Computed properties of Pt4Cu3AgBi8 (P-3m1)

Pt4Cu3AgBi8 was built from PtAgBi2 (P-3m1; itself a constructed crystal) by replacing 75% of the Ag by Cu in an ordered pattern.

How was it computed?
Structure relaxed by r2SCAN in the program VASP. Relaxed separately: PBEsol (VASP) and the machine-learned potential PET-MAD-S 1.6.

Computing times, on virtual CPUs of a shared Intel Xeon server
Method | k-points | One run
r2SCAN (VASP) | 6×4×4 | 6.1 min on 16 CPUs
PBEsol (VASP) | 6×4×4 | 3.7 min on 8 CPUs
PET-MAD-S 1.6 | n/a | under 1 s on 1 CPU
One run is the wall time to compute the 16-atom cell from scratch, at fixed geometry with those k-points, plus any analysis of its bands, orbitals and charges, which differs between methods.

The density of states is a broadened average over interpolated bands, and can be 20% or more from the value at the Fermi level itself.

What does the calculation predict?
Formation energy (eV/atom): r2SCAN gives −0.120, PBEsol gives −0.129, PET-MAD-S 1.6 gives −0.122
Volume per atom (Å³): r2SCAN gives 22.90, PBEsol gives 22.34, PET-MAD-S 1.6 gives 22.82
Bulk modulus (GPa): PET-MAD-S 1.6 gives 80
Density of states within 0.4 eV of E_F (states/eV per atom): r2SCAN gives 0.38, PBEsol gives 0.40

It has no band gap in r2SCAN, and the states at the Fermi level are mainly Bi p and Pt d.

What is known of its stability?
At 0 K, PET-MAD-S 1.6 finds no imaginary vibration in a supercell of 32 atoms. Its r2SCAN energy of mixing from PtAgBi2 and PtCuBi2 in the P-3m1 structure is +12 meV/atom.

Where are the atoms?
The crystal is trigonal (P-3m1). Its primitive cell in POSCAR format:
Pt4Cu3AgBi8
1.0
0 0 5.4127
8.8407 0 0
-4.4204 7.6563 0
Cu Ag Pt Bi
3 1 4 8
Direct
0.5 0 0
0.5 0 0.5
0.5 0.5 0
0.5 0.5 0.5
0 0 0
0 0 0.5
0 0.5 0
0 0.5 0.5
0.2314 0.1601 0.33
0.2438 0.1667 0.8333
0.2314 0.67 0.33
0.2314 0.67 0.8399
0.7686 0.33 0.1601
0.7686 0.33 0.67
0.7562 0.8333 0.1667
0.7686 0.8399 0.67